Relaxed point defects in KTe2MgLi (P3m1)

Each is one defect in a periodic cell, named by the atoms that it adds and removes. Nearby atoms may have rearranged, and its site needn't be the most stable one. Unless it was free, the lattice is the bulk crystal's, which may come from another functional.

Te in place of one Mg atom (K10Li10Mg9Te21, charge +1, atomic moments summing to 0.6 μB), loosely relaxed in r2SCAN:
50
Lattice="-7.0037 -4.0436 -8.3643 -11.6728 4.0436 0 4.6691 8.0871 -8.3643" pbc="T T T"
K -2.333 4.001 -16.604
Te -4.668 2.699 -14.399
Te -11.672 6.744 -14.403
Te -7.027 6.782 -14.415
Li -9.334 5.374 -13.754
Li -4.851 5.323 -13.689
Li -14.003 5.394 -13.707
Li -11.491 9.365 -13.683
Mg -4.715 2.582 -11.68
Mg -9.319 2.692 -11.675
Mg -11.636 6.623 -11.684
Mg -7.161 6.839 -11.701
Mg -14.005 2.71 -11.638
Te -2.334 6.224 -11.633
Te -11.661 1.406 -10.667
Te -14.007 5.423 -10.677
Te -9.329 5.364 -10.66
Te -7.021 1.328 -10.639
Te 0.338 5.248 -10.636
Te -5.01 5.258 -10.647
Te -6.975 9.46 -10.649
K -0.019 8.096 -8.258
K -14.005 0.083 -8.219
K -9.414 0.075 -8.241
K -4.601 0.066 -8.24
K -2.336 4.009 -8.182
K -11.646 4.069 -8.208
K -4.649 8.081 -8.242
K -7.077 3.993 -8.117
K -9.248 8.022 -8.138
Te -7.006 -1.333 -5.989
Te -9.345 2.69 -5.967
Te -4.681 2.688 -5.989
Te 0.014 2.7 -6.006
Te -13.991 2.756 -6.016
Te -6.973 6.737 -5.995
Te -2.323 6.735 -6.045
Li -0.007 5.387 -5.364
Li -11.666 1.38 -5.331
Li -2.334 1.406 -5.31
Li -9.329 5.41 -5.299
Li -4.654 5.403 -5.327
Li -7.009 1.453 -5.169
Mg 0.002 2.713 -3.276
Mg -13.853 2.819 -3.301
Mg -4.664 2.761 -3.254
Mg -9.323 2.761 -3.237
Te -2.328 1.4 -2.265
Te -9.346 5.447 -2.264
Te -6.991 1.538 -2.222

K in place of one Te atom (K11Li10Mg10Te19, charge +1), relaxed in r2SCAN:
50
Lattice="-7.0037 -4.0436 -8.3643 -11.6728 4.0436 0 4.6691 8.0871 -8.3643" pbc="T T T"
Te -6.953 6.717 -14.379
Te -11.664 6.803 -14.386
Te -4.663 2.716 -14.341
Li -13.979 5.407 -13.673
Li -9.327 5.377 -13.697
Li -4.766 5.316 -13.483
Li 0.132 5.344 -13.466
Mg -2.339 6.74 -12.061
Mg -14.08 2.73 -11.671
Mg -9.34 2.681 -11.617
Mg -4.668 2.7 -11.597
Mg -6.983 6.645 -11.629
Mg -11.587 6.788 -11.641
Te -13.921 5.442 -10.752
Te -11.762 1.396 -10.728
Te -9.324 5.367 -10.655
Te -7.008 9.342 -10.731
Te -4.659 5.361 -10.631
Te 0.013 5.403 -10.634
Te -6.998 1.306 -10.53
K -9.75 0.249 -8.319
K -4.207 0.272 -8.319
K -7.028 11.624 -8.325
K -14.014 0.012 -8.19
K -6.998 4.048 -8.178
K -11.645 4.082 -8.19
K -2.319 4.1 -8.215
K -9.386 8.049 -8.209
K -4.625 8.032 -8.218
K -0.043 8.054 -8.201
K -6.934 -1.349 -7.445
Te -4.686 2.649 -5.952
Te -14.032 2.721 -5.962
Te -9.335 2.668 -5.963
Te -0.024 2.693 -5.96
Te -2.333 6.719 -5.97
Te -7.042 6.755 -6.026
Li -11.688 1.32 -5.271
Li -9.36 5.389 -5.324
Li -4.706 5.397 -5.331
Li 0.002 5.388 -5.315
Li -2.333 1.367 -5.228
Li -7.015 1.487 -5.086
Mg -14.014 2.7 -3.211
Mg -9.331 2.692 -3.213
Mg -4.692 2.689 -3.205
Mg -0.01 2.702 -3.237
Te -7.011 1.356 -2.248
Te -2.301 1.37 -2.153
Te -9.388 5.418 -2.174

K in place of one Te atom (K11Li10Mg10Te19, charge +3), loosely relaxed in r2SCAN:
50
Lattice="-7.0037 -4.0436 -8.3643 -11.6728 4.0436 0 4.6691 8.0871 -8.3643" pbc="T T T"
Te -4.576 2.854 -14.397
Te -11.743 6.931 -14.353
Te -7.138 6.919 -14.347
Li -9.46 5.314 -13.89
Li -14.02 5.374 -13.682
K -1.233 6.105 -13.501
Li -9.524 8.208 -13.476
Li -5.228 5.24 -13.432
Mg -9.381 2.704 -11.979
Mg -14.052 2.66 -11.757
Mg -4.665 2.674 -11.662
Mg -11.778 6.764 -11.594
Mg -7.078 6.796 -11.564
Te -11.667 1.39 -10.894
Te -7.08 1.429 -10.852
Te -9.408 5.362 -10.872
Te -14.042 5.343 -10.742
Te -4.705 5.423 -10.667
Te -7.149 9.479 -10.724
Te -0.013 5.383 -10.363
Mg -2.385 6.76 -9.9
K -14.046 0.109 -8.432
K -4.628 0.064 -8.45
K -9.513 0.213 -8.399
K -7.024 12.051 -8.411
K -11.693 4.029 -8.28
K -7.092 4.034 -8.297
K -2.411 3.696 -8.187
K -9.361 8.066 -8.189
K -5.006 8.333 -8.185
K 0.223 8.341 -8.178
Te -2.39 6.74 -6.517
Te -0.02 2.68 -6.071
Te -7.069 6.734 -6.096
Te -4.761 2.516 -6.035
Te -14.179 2.702 -5.963
Te -9.381 2.69 -6.018
Li -4.75 5.336 -5.554
Li 0.016 5.425 -5.574
Li -9.381 5.404 -5.384
Li -2.316 1.36 -5.302
Li -11.705 1.554 -5.307
Li -7.098 1.839 -5.071
Mg 0.005 2.769 -3.368
Mg -9.469 2.72 -3.271
Mg -4.642 2.708 -3.298
Mg -2.487 -1.219 -3.199
Te -7.057 1.364 -2.292
Te -2.315 1.453 -2.291
Te -9.39 5.412 -2.341

K in place of one Te atom (K11Li10Mg10Te19, charge -1, atomic moments summing to 0.6 μB), relaxed in r2SCAN:
50
Lattice="-7.0037 -4.0436 -8.3643 -11.6728 4.0436 0 4.6691 8.0871 -8.3643" pbc="T T T"
K -2.359 4.035 -16.651
Te -4.7 2.659 -14.495
Te -11.682 6.737 -14.417
Te -7.003 6.854 -14.353
Li -11.662 9.415 -13.947
Li -13.949 5.377 -13.68
Li -4.665 5.425 -13.653
Li -9.357 5.454 -13.682
Mg -9.314 2.744 -11.7
Mg -4.662 2.7 -11.721
Mg -14.001 2.691 -11.625
Mg 1.828 6.448 -11.566
Mg -7.008 6.757 -11.624
Mg -11.684 7.311 -11.603
Mg -1.828 6.418 -11.491
Te -14.046 5.371 -10.751
Te -11.628 1.365 -10.687
Te -6.99 1.353 -10.733
Te -9.358 5.392 -10.741
Te -4.723 5.355 -10.73
Te -6.987 9.45 -10.691
K 0.024 5.361 -8.535
K -14.023 0.037 -8.253
K -2.75 3.81 -8.311
K -7.041 4.011 -8.268
K -11.7 4.06 -8.277
K -8.908 7.858 -8.278
K -4.587 8.079 -8.314
K 0.024 8.542 -8.288
K -9.28 0.017 -8.21
K -4.711 -0.047 -8.241
Te 0.001 2.743 -6.13
Te -2.262 6.724 -6.11
Te -6.994 -1.396 -5.955
Te -4.764 2.631 -5.983
Te -14.039 2.723 -6.018
Te -9.359 2.713 -6.032
Te -6.881 6.675 -5.988
Li -2.369 1.321 -5.294
Li -11.729 1.448 -5.258
Li -4.589 5.331 -5.309
Li -9.311 5.393 -5.342
Li -7.073 1.263 -5.234
Li 0.017 5.394 -5.239
Mg -9.338 2.677 -3.28
Mg -4.685 2.69 -3.253
Mg -0.023 2.709 -3.35
Te -2.31 1.397 -2.373
Te -9.366 5.407 -2.365
Te -7.013 1.394 -2.321

K in place of one Te atom (K11Li10Mg10Te19, charge -3, atomic moments summing to 0.6 μB), relaxed in r2SCAN:
50
Lattice="-7.0037 -4.0436 -8.3643 -11.6728 4.0436 0 4.6691 8.0871 -8.3643" pbc="T T T"
Te -11.696 6.717 -14.471
Te -4.706 2.664 -14.444
Te -7.042 6.834 -14.375
Li -0.017 5.376 -13.926
Li -13.933 5.41 -13.651
Li -9.407 5.445 -13.661
Li -4.662 5.448 -13.631
Mg -9.288 2.703 -11.666
Mg -4.663 2.7 -11.684
Mg -14.03 2.723 -11.618
Mg -7.048 6.738 -11.635
Mg -11.439 7.551 -11.556
Mg -10.009 10.166 -11.515
Mg -1.57 6.374 -11.423
Te -6.982 1.313 -10.705
Te -11.647 1.386 -10.693
Te -9.337 5.306 -10.733
Te -4.786 5.336 -10.734
Te -14.065 5.367 -10.743
Te -6.887 9.424 -10.721
K -2.735 3.851 -8.371
K 0.04 5.345 -8.421
K -8.885 7.878 -8.361
K -4.504 8.069 -8.373
K -0.02 8.517 -8.35
K -7.046 4.014 -8.285
K -11.724 4.115 -8.295
K 4.59 8.044 -8.305
K -4.696 -0.061 -8.232
K -9.317 -0.001 -8.221
K -14.064 0.068 -8.238
Te -14.033 2.725 -6.064
Te -9.369 2.727 -6.067
Te -0.01 2.736 -6.088
Te -2.266 6.705 -6.067
Te -7.033 -1.376 -6.035
Te -4.748 2.658 -6.006
Te -6.898 6.688 -5.994
Li -2.377 1.28 -5.284
Li -11.753 1.445 -5.253
Li -9.327 5.406 -5.344
Li -4.6 5.354 -5.311
Li -7.065 1.251 -5.239
Li 0.029 5.382 -5.194
Mg -9.318 2.714 -3.301
Mg -4.668 2.723 -3.269
Mg -0.064 2.696 -3.325
Te -2.339 1.426 -2.379
Te -9.39 5.424 -2.377
Te -7.008 1.534 -2.348

K in place of one Te atom (K11Li10Mg10Te19, charge +2, atomic moments summing to 0.3 μB), loosely relaxed in r2SCAN:
50
Lattice="-7.0037 -4.0436 -8.3643 -11.6728 4.0436 0 4.6691 8.0871 -8.3643" pbc="T T T"
Te -4.637 2.872 -14.382
Te -11.642 6.748 -14.426
Te -7.141 6.835 -14.33
Li -9.405 5.24 -13.705
Li -14.044 5.41 -13.706
Li -4.927 5.422 -13.46
Li -9.479 8.19 -13.515
Mg -14.065 2.716 -11.69
Mg -9.401 2.709 -11.688
Mg -4.721 2.71 -11.65
Mg -11.78 6.805 -11.654
Mg -7.102 6.735 -11.56
Mg -2.583 6.864 -11.406
Te -11.732 1.386 -10.714
Te -7.059 1.4 -10.679
Te -14.04 5.431 -10.741
Te -9.448 5.435 -10.716
Te -0.142 5.473 -10.676
Te -7.13 9.442 -10.734
Te -4.816 5.384 -10.581
K -14.033 0.103 -8.401
K -4.55 0.188 -8.418
K -7.091 11.949 -8.412
K -9.483 0.107 -8.259
K -2.4 4.014 -8.198
K -11.67 4.102 -8.24
K -7.099 4.056 -8.19
K -9.438 8.14 -8.207
K -4.752 8.08 -8.193
K -0.075 8.134 -8.193
Te -2.389 6.684 -6.056
Te -4.772 2.574 -5.993
Te -13.984 2.72 -6.025
Te -9.351 2.721 -5.99
Te -0.05 2.736 -6.016
Te -7.077 6.772 -6.045
K -5.55 -2.159 -5.79
Li -4.755 5.365 -5.365
Li -0.014 5.444 -5.364
Li -2.353 1.405 -5.3
Li -11.607 1.465 -5.3
Li -9.403 5.448 -5.347
Li -7.113 1.532 -5.093
Mg -2.47 -1.237 -3.259
Mg -4.718 2.728 -3.26
Mg -9.447 2.773 -3.253
Mg -0.065 2.768 -3.295
Te -2.389 1.413 -2.27
Te -9.432 5.46 -2.27
Te -7.109 1.451 -2.225

K in place of one Te atom (K11Li10Mg10Te19, charge -2, atomic moments summing to 0.3 μB), relaxed in r2SCAN:
50
Lattice="-7.0037 -4.0436 -8.3643 -11.6728 4.0436 0 4.6691 8.0871 -8.3643" pbc="T T T"
K -2.366 4.031 -16.653
Te -4.691 2.667 -14.484
Te -11.7 6.681 -14.479
Te -6.998 6.841 -14.362
Li -11.57 9.347 -13.926
Li -13.958 5.341 -13.679
Li -9.383 5.47 -13.682
Li -4.633 5.445 -13.6
Mg -4.672 2.726 -11.709
Mg -9.322 2.786 -11.692
Mg -14.034 2.614 -11.63
Mg -7.045 6.746 -11.62
Mg -11.978 7.323 -11.599
Mg -1.504 6.249 -11.392
Te -11.625 1.374 -10.692
Te -6.998 1.388 -10.726
Te -14.155 5.249 -10.745
Te -4.791 5.346 -10.715
Te -9.428 5.427 -10.743
Te -7.017 9.45 -10.705
K 0.084 5.34 -8.51
K -2.726 3.805 -8.386
K -4.541 8.042 -8.368
K -14.026 0.037 -8.253
K -7.05 4.013 -8.288
K -11.703 4.075 -8.3
K -8.878 7.862 -8.284
K 0.019 8.538 -8.344
K -4.732 -0.078 -8.223
K -9.24 0.007 -8.168
Te -14.001 2.755 -6.073
Te 0.034 2.762 -6.132
Te -2.252 6.729 -6.095
Te -4.741 2.64 -6.003
Te -9.352 2.691 -6.036
Te -6.882 6.641 -5.997
Te -6.922 -1.436 -5.874
Li -9.319 5.362 -5.351
Li -2.337 1.347 -5.311
Li -4.566 5.337 -5.323
Li -7.039 1.235 -5.194
Li -11.753 1.442 -5.249
Li 0.02 5.421 -5.228
Mg 0.017 2.771 -3.355
Mg -9.359 2.649 -3.273
Mg -4.689 2.708 -3.266
Mg -3.014 -1.378 -3.206
Te -2.261 1.53 -2.368
Te -9.402 5.373 -2.375
Te -7.012 1.471 -2.317

Li in place of one Te atom (K10Li11Mg10Te19, charge +1), relaxed in r2SCAN:
50
Lattice="-7.0037 -4.0436 -8.3643 -11.6728 4.0436 0 4.6691 8.0871 -8.3643" pbc="T T T"
Te -7.037 6.793 -14.392
Te -4.581 2.823 -14.335
Te -11.773 6.848 -14.316
Li -14.018 5.276 -13.675
Li -9.341 5.425 -13.65
Li 0.177 5.445 -13.555
Li -4.814 5.487 -13.588
Li -2.352 4.062 -13.186
Mg -2.32 6.869 -12.224
Mg -14.006 2.712 -11.662
Mg -9.361 2.712 -11.645
Mg -4.767 2.718 -11.561
Mg -6.993 6.755 -11.639
Mg -11.594 6.765 -11.545
Te -11.687 1.381 -10.664
Te -14.018 5.445 -10.699
Te -9.309 5.4 -10.655
Te -4.653 5.42 -10.713
Te -0.003 5.428 -10.694
Te -6.991 9.455 -10.675
Te -7.039 1.342 -10.645
K -6.996 -4.02 -8.346
K -2.333 4.13 -8.254
K -4.64 8.102 -8.256
K -0.025 8.116 -8.26
K -14.027 0.039 -8.234
K -9.369 0.022 -8.203
K -4.668 0.021 -8.2
K -11.68 4.092 -8.227
K -6.986 4.067 -8.236
K -9.315 8.136 -8.226
Te -9.353 2.706 -6.037
Te -4.645 2.713 -6.036
Te -14.004 2.762 -6.016
Te 0.021 2.768 -6.039
Te -6.99 6.728 -6.033
Te -2.324 6.804 -6.011
Li -9.344 5.419 -5.359
Li -11.686 1.385 -5.321
Li -2.306 1.407 -5.332
Li -4.647 5.419 -5.336
Li -0.01 5.443 -5.317
Li -6.998 1.652 -5.238
Mg -13.997 2.722 -3.267
Mg -9.338 2.725 -3.293
Mg -4.657 2.734 -3.287
Mg 0.004 2.715 -3.313
Te -6.997 1.368 -2.389
Te -2.32 1.381 -2.301
Te -9.342 5.43 -2.309

Li in place of one Te atom (K10Li11Mg10Te19, charge +3), loosely relaxed in r2SCAN:
50
Lattice="-7.0037 -4.0436 -8.3643 -11.6728 4.0436 0 4.6691 8.0871 -8.3643" pbc="T T T"
Te -4.674 2.766 -14.427
Te -11.719 6.918 -14.369
Te -7.14 6.877 -14.367
Li -9.432 5.279 -13.736
Li -14.072 5.39 -13.695
Li -5.262 5.161 -13.5
Li -0.089 5.444 -13.515
Li -9.39 8.107 -13.409
Mg -9.403 2.719 -11.754
Mg -4.724 2.616 -11.683
Mg -14.08 2.695 -11.717
Mg -11.823 6.708 -11.616
Mg -7.084 6.807 -11.579
Mg -2.47 6.825 -11.013
Te -9.427 5.452 -10.765
Te -11.733 1.409 -10.747
Te -7.086 1.405 -10.699
Te -14.082 5.385 -10.695
Te -4.767 5.396 -10.73
Te -0.119 5.451 -10.718
Te -7.142 9.486 -10.708
K -14.071 0.096 -8.428
K -4.674 0.093 -8.347
K -9.512 0.164 -8.327
K -11.743 4.079 -8.257
K -7.088 4.086 -8.255
K 4.606 8.041 -8.337
K -2.404 3.979 -8.207
K -9.436 8.083 -8.222
K -4.812 8.192 -8.191
K -0.032 8.182 -8.22
Te -2.396 6.746 -6.139
Te -7.07 6.778 -6.071
Te -4.723 2.648 -6.043
Te -14.178 2.664 -5.977
Te -9.413 2.742 -6.047
Te -0.074 2.704 -6.039
Li -4.741 5.415 -5.415
Li -0.062 5.413 -5.415
Li -9.405 5.464 -5.372
Li -2.367 1.396 -5.312
Li -11.668 1.512 -5.314
Li -7.081 1.917 -5.148
Mg -9.504 2.793 -3.301
Mg -4.648 2.776 -3.308
Mg -0.048 2.775 -3.325
Mg -2.43 -1.175 -3.223
Te -7.096 1.433 -2.368
Te -2.376 1.449 -2.257
Te -9.429 5.448 -2.313

Li in place of one Te atom (K10Li11Mg10Te19, charge -1), relaxed in r2SCAN:
50
Lattice="-7.0037 -4.0436 -8.3643 -11.6728 4.0436 0 4.6691 8.0871 -8.3643" pbc="T T T"
K -13.968 8.087 -16.67
Te -7.058 6.762 -14.32
Te -4.561 2.757 -14.238
Te -11.701 6.931 -14.205
Li -13.882 5.298 -13.501
Li -9.431 5.507 -13.514
Li -4.78 5.504 -13.522
Li -2.266 4.045 -13.152
Mg -9.34 10.335 -11.669
Mg -13.995 2.75 -11.554
Mg -7.075 6.778 -11.551
Mg -4.731 2.645 -11.461
Mg -9.377 2.829 -11.546
Mg -11.26 8.055 -11.461
Mg -2.01 6.311 -11.331
Te -11.65 1.34 -10.627
Te -7.093 1.319 -10.612
Te -14.066 5.4 -10.617
Te -4.812 5.366 -10.613
Te -9.431 5.553 -10.605
Te -6.757 9.448 -10.625
K -11.602 4.138 -8.251
K -9.331 -0.078 -8.165
K -13.988 -0.017 -8.213
K -4.642 0.02 -8.223
K -7.012 4.077 -8.198
K -2.361 4.055 -8.222
K -4.581 8.124 -8.168
K 0.069 8.063 -8.174
K -9.168 8.165 -8.17
Te -13.83 2.766 -6.115
Te -9.229 2.681 -5.991
Te -4.632 2.682 -5.977
Te 0.066 2.77 -5.998
Te -6.991 -1.425 -5.902
Te -6.925 6.734 -5.949
Te -2.302 6.818 -5.928
Li -4.483 -2.468 -5.581
Li -2.273 1.331 -5.311
Li -11.557 1.376 -5.307
Li -9.292 5.394 -5.279
Li -6.923 1.263 -5.213
Li -4.609 5.373 -5.245
Li 0.001 5.433 -5.212
Mg -0.015 2.651 -3.259
Mg -9.149 2.646 -3.248
Mg -4.582 2.645 -3.233
Te -2.286 1.217 -2.335
Te -6.858 1.255 -2.264
Te -9.306 5.377 -2.299

Li in place of one Te atom (K10Li11Mg10Te19, charge -3, atomic moments summing to 0.6 μB), relaxed in r2SCAN:
50
Lattice="-7.0037 -4.0436 -8.3643 -11.6728 4.0436 0 4.6691 8.0871 -8.3643" pbc="T T T"
K -2.407 4.007 -16.615
Te -11.683 6.744 -14.424
Te -7.048 6.758 -14.358
Te -4.665 2.706 -14.334
Li -0.057 5.432 -13.746
Li -9.405 5.4 -13.628
Li -4.673 5.43 -13.611
Li -13.947 5.45 -13.598
Mg -9.312 2.691 -11.61
Mg -4.654 2.701 -11.602
Mg -14.041 2.754 -11.614
Mg -7.048 6.719 -11.603
Mg -11.376 7.373 -11.599
Mg -9.674 10.137 -11.611
Mg -1.956 6.487 -11.492
Te -6.995 1.325 -10.661
Te -11.688 1.368 -10.665
Te -9.328 5.32 -10.666
Te -14.031 5.385 -10.677
Te -4.77 5.367 -10.676
Te -6.876 9.414 -10.698
Li -0.002 5.434 -10.015
K -2.389 4.027 -8.264
K -11.704 4.121 -8.261
K -4.562 8.07 -8.286
K -14.047 0.007 -8.221
K -9.366 -0.023 -8.227
K -4.669 -0.016 -8.21
K -7.004 4.05 -8.236
K -9.261 8.069 -8.236
K -0.012 8.158 -8.241
Te -13.996 2.685 -6.06
Te -7.061 -1.331 -6.048
Te -9.343 2.719 -6.043
Te -4.674 2.689 -5.999
Te -0.018 2.686 -5.987
Te -6.977 6.749 -5.996
Te -2.342 6.73 -5.972
Li 0.014 5.388 -5.41
Li -7.017 1.306 -5.268
Li -11.683 1.382 -5.285
Li -9.347 5.413 -5.31
Li -4.667 5.386 -5.287
Li -2.34 1.257 -5.234
Mg -9.293 2.711 -3.285
Mg -0.068 2.692 -3.257
Mg -4.646 2.69 -3.25
Te -2.344 1.373 -2.314
Te -6.999 1.469 -2.336
Te -9.365 5.41 -2.325

Li in place of one Te atom (K10Li11Mg10Te19, charge -2, atomic moments summing to 0.3 μB), relaxed in r2SCAN:
50
Lattice="-7.0037 -4.0436 -8.3643 -11.6728 4.0436 0 4.6691 8.0871 -8.3643" pbc="T T T"
K -2.334 4.052 -16.707
Te -11.713 6.815 -14.424
Te -7.039 6.773 -14.313
Te -4.543 2.783 -14.219
Li -9.438 5.509 -13.561
Li -13.865 5.294 -13.523
Li -4.728 5.544 -13.483
Li -2.197 4.066 -13.234
Mg -14.013 2.727 -11.567
Mg -9.559 10.29 -11.563
Mg -9.364 2.844 -11.54
Mg -7.075 6.77 -11.541
Mg -11.402 7.853 -11.541
Mg -4.678 2.693 -11.448
Mg -1.727 6.154 -11.181
Te -11.643 1.369 -10.628
Te -7.057 1.363 -10.604
Te -14.061 5.344 -10.611
Te -4.811 5.375 -10.594
Te -9.471 5.565 -10.626
Te -6.809 9.447 -10.641
K -9.308 -0.072 -8.15
K -13.97 0.002 -8.229
K -4.636 0 -8.19
K -11.63 4.122 -8.219
K -7.02 4.079 -8.193
K -2.325 4.077 -8.233
K -4.533 8.079 -8.247
K 0.061 8.087 -8.204
K -9.218 8.221 -8.202
Te -13.874 2.769 -6.058
Te -9.255 2.672 -5.989
Te -4.63 2.705 -5.985
Te 0.074 2.786 -5.993
Te -6.944 6.732 -5.969
Te -6.928 -1.424 -5.873
Te -2.284 6.816 -5.906
Li -16.139 1.442 -5.566
Li -2.273 1.344 -5.269
Li -9.302 5.382 -5.286
Li -4.605 5.399 -5.256
Li -6.918 1.259 -5.181
Li -11.617 1.396 -5.24
Li 0.037 5.465 -5.212
Mg -9.174 2.647 -3.231
Mg -4.6 2.691 -3.232
Mg -0.011 2.71 -3.249
Te -6.869 1.349 -2.273
Te -2.284 1.33 -2.322
Te -9.331 5.387 -2.313

Mg in place of one Te atom (K10Li10Mg11Te19, charge +2), relaxed in r2SCAN:
50
Lattice="-7.0037 -4.0436 -8.3643 -11.6728 4.0436 0 4.6691 8.0871 -8.3643" pbc="T T T"
Te -7.081 6.812 -14.389
Te -4.561 2.84 -14.345
Te -11.79 6.867 -14.321
Mg -2.341 4.429 -13.574
Li -14.021 5.264 -13.629
Li -9.324 5.384 -13.623
Li -5.007 5.441 -13.482
Li -11.321 9.445 -13.451
Mg -2.33 6.711 -11.78
Mg -13.99 2.689 -11.672
Mg -9.363 2.694 -11.655
Mg -7.072 6.782 -11.631
Mg -4.743 2.707 -11.535
Mg -11.63 6.752 -11.513
Te -7.028 1.341 -10.657
Te -11.681 1.361 -10.677
Te -14.023 5.433 -10.698
Te -9.343 5.385 -10.662
Te -6.996 9.445 -10.694
Te -4.734 5.416 -10.646
Te 0.062 5.425 -10.62
K -14.017 0.061 -8.262
K -0.024 8.15 -8.254
K -9.409 0.03 -8.247
K -4.638 0.019 -8.245
K -11.672 4.086 -8.233
K -7.02 4.058 -8.228
K -2.322 4.105 -8.225
K -9.288 8.099 -8.22
K -4.658 8.102 -8.243
Te -9.353 2.682 -6.056
Te -4.639 2.695 -6.056
Te -13.993 2.786 -6.018
Te 0.044 2.766 -6.048
Te -6.982 6.735 -6.036
Te -2.321 6.798 -6.023
Li -9.33 5.407 -5.371
Li -4.649 5.407 -5.355
Li -11.692 1.397 -5.334
Li -2.283 1.432 -5.347
Li -0.052 5.411 -5.293
Li -6.991 1.765 -5.218
Mg -9.351 2.703 -3.32
Mg -4.63 2.726 -3.313
Mg 0.033 2.719 -3.327
Mg -13.958 2.782 -3.27
Te -6.991 1.311 -2.428
Te -2.313 1.411 -2.305
Te -9.322 5.406 -2.331
K -11.656 4.002 -0.163

Mg in place of one Te atom (K10Li10Mg11Te19, charge +4), relaxed in r2SCAN:
50
Lattice="-7.0037 -4.0436 -8.3643 -11.6728 4.0436 0 4.6691 8.0871 -8.3643" pbc="T T T"
Te -7.339 6.958 -14.386
Te -4.511 2.869 -14.289
Te -11.898 6.89 -14.264
Li -14.039 5.166 -13.73
Li -9.483 5.416 -13.654
Li -9.808 8.458 -13.572
Li -6.503 4.534 -13.47
Mg -2.351 3.921 -12.669
Mg -13.997 2.654 -11.763
Mg -9.328 2.732 -11.663
Mg -6.992 6.989 -11.666
Mg -4.829 2.498 -11.529
Mg -11.534 6.579 -11.497
Mg -2.351 6.978 -11.175
Te -4.585 5.396 -10.944
Te -0.132 5.386 -10.887
Te -11.655 1.46 -10.732
Te -9.195 5.431 -10.666
Te -14.015 5.485 -10.736
Te -7.085 9.585 -10.68
Te -7.091 1.308 -10.614
K -6.983 -3.954 -8.387
K -14.064 0.207 -8.449
K 0.05 8.249 -8.377
K -6.954 4.034 -8.257
K -9.538 0.058 -8.219
K -4.652 0.058 -8.233
K -11.609 4.098 -8.237
K -2.282 4.119 -8.199
K -9.298 8.156 -8.231
K -4.679 8.202 -8.216
Te -9.32 2.698 -6.058
Te -14.026 2.821 -6.093
Te -4.588 2.761 -6.067
Te 0.068 2.762 -6.086
Te -6.943 6.694 -6.121
Te -2.128 6.901 -6.046
Li -2.262 1.46 -5.413
Li -11.677 1.585 -5.359
Li -9.312 5.424 -5.427
Li -4.562 5.473 -5.394
Li 0 5.337 -5.311
Li -6.952 2.013 -5.168
Mg -2.392 -1.135 -3.381
Mg 0.018 2.711 -3.369
Mg -9.443 2.817 -3.331
Mg -4.54 2.839 -3.339
Te -7.001 1.532 -2.366
Te -9.345 5.486 -2.364
Te -2.313 1.449 -2.307

Mg in place of one Te atom (K10Li10Mg11Te19, charge -4), relaxed in r2SCAN:
50
Lattice="-7.0037 -4.0436 -8.3643 -11.6728 4.0436 0 4.6691 8.0871 -8.3643" pbc="T T T"
Te -11.696 6.706 -14.49
Te -4.636 2.714 -14.344
Te -7.036 6.802 -14.344
Li -0.01 5.385 -13.902
Li -13.942 5.412 -13.604
Li -9.428 5.438 -13.603
Li -4.64 5.447 -13.597
Mg -14.056 2.685 -11.602
Mg -9.265 2.716 -11.636
Mg -4.671 2.707 -11.622
Mg -1.669 6.341 -11.575
Mg 1.705 6.354 -11.589
Mg -7.034 6.714 -11.591
Mg -11.686 7.485 -11.583
Te -11.662 1.372 -10.671
Te -14.096 5.299 -10.693
Te -9.327 5.321 -10.685
Te -4.757 5.363 -10.681
Te -6.87 9.404 -10.714
Te -6.98 1.346 -10.641
Mg 0.04 5.391 -9.624
K -14.033 -0.006 -8.251
K -4.693 -0.036 -8.251
K -2.529 3.911 -8.266
K -7.013 4.036 -8.267
K -11.691 4.147 -8.316
K -4.526 8.048 -8.348
K 4.564 8.011 -8.318
K -9.353 0.011 -8.235
K -9.069 7.987 -8.238
K 0.022 8.337 -8.232
Te -7.043 -1.364 -6.118
Te -13.997 2.712 -6.139
Te -9.34 2.699 -6.051
Te -4.701 2.666 -6.001
Te 0.016 2.66 -6.011
Te -6.939 6.691 -5.981
Te -2.346 6.744 -5.994
Li 0.025 5.391 -5.801
Li -7.017 1.249 -5.261
Li -2.323 1.267 -5.257
Li -9.337 5.367 -5.309
Li -4.626 5.369 -5.279
Li -11.739 1.42 -5.247
Mg -9.292 2.652 -3.284
Mg -4.646 2.696 -3.256
Mg -0.022 2.755 -3.29
Te -6.974 1.461 -2.35
Te -2.294 1.473 -2.341
Te -9.384 5.368 -2.338

Mg in place of one Te atom (K10Li10Mg11Te19, charge +3, atomic moments summing to 0.3 μB), relaxed in r2SCAN:
50
Lattice="-7.0037 -4.0436 -8.3643 -11.6728 4.0436 0 4.6691 8.0871 -8.3643" pbc="T T T"
Te -7.083 6.843 -14.404
Te -4.549 2.815 -14.336
Te -11.802 6.864 -14.312
Li -14.008 5.18 -13.738
Li -9.287 5.384 -13.649
Li -5.111 5.331 -13.544
Li -11.287 9.394 -13.517
Mg -2.352 3.982 -12.938
Mg -14.004 2.682 -11.728
Mg -9.378 2.701 -11.69
Mg -7.043 6.859 -11.661
Mg -4.866 2.627 -11.553
Mg -2.315 6.799 -11.566
Mg -11.483 6.693 -11.53
Te -14.004 5.544 -10.814
Te -7.091 1.315 -10.652
Te -11.698 1.404 -10.708
Te -9.245 5.376 -10.657
Te -4.66 5.393 -10.749
Te 0.018 5.403 -10.706
Te -7.018 9.491 -10.675
K -14.023 0.094 -8.276
K -9.474 0.087 -8.277
K -4.58 0.083 -8.303
K -0.009 8.166 -8.256
K -7.002 4.014 -8.224
K -11.651 4.097 -8.24
K -2.315 4.091 -8.204
K -9.296 8.091 -8.223
K -4.671 8.115 -8.247
Te -4.63 2.703 -6.056
Te 0.043 2.761 -6.055
Te -6.981 6.688 -6.086
Te -2.317 6.812 -6.058
Te -9.366 2.696 -6.04
Te -14.005 2.807 -6.042
Li -2.284 1.443 -5.359
Li -9.337 5.409 -5.388
Li -4.636 5.411 -5.385
Li -11.704 1.432 -5.343
Li -0.09 5.386 -5.314
Li -6.994 1.874 -5.193
Mg -9.388 2.749 -3.307
Mg 0.024 2.695 -3.333
Mg -13.955 2.824 -3.3
Mg -4.601 2.761 -3.316
Te -6.995 1.375 -2.411
Te -2.317 1.417 -2.298
Te -9.32 5.439 -2.331
K 0.019 0.034 -0.034
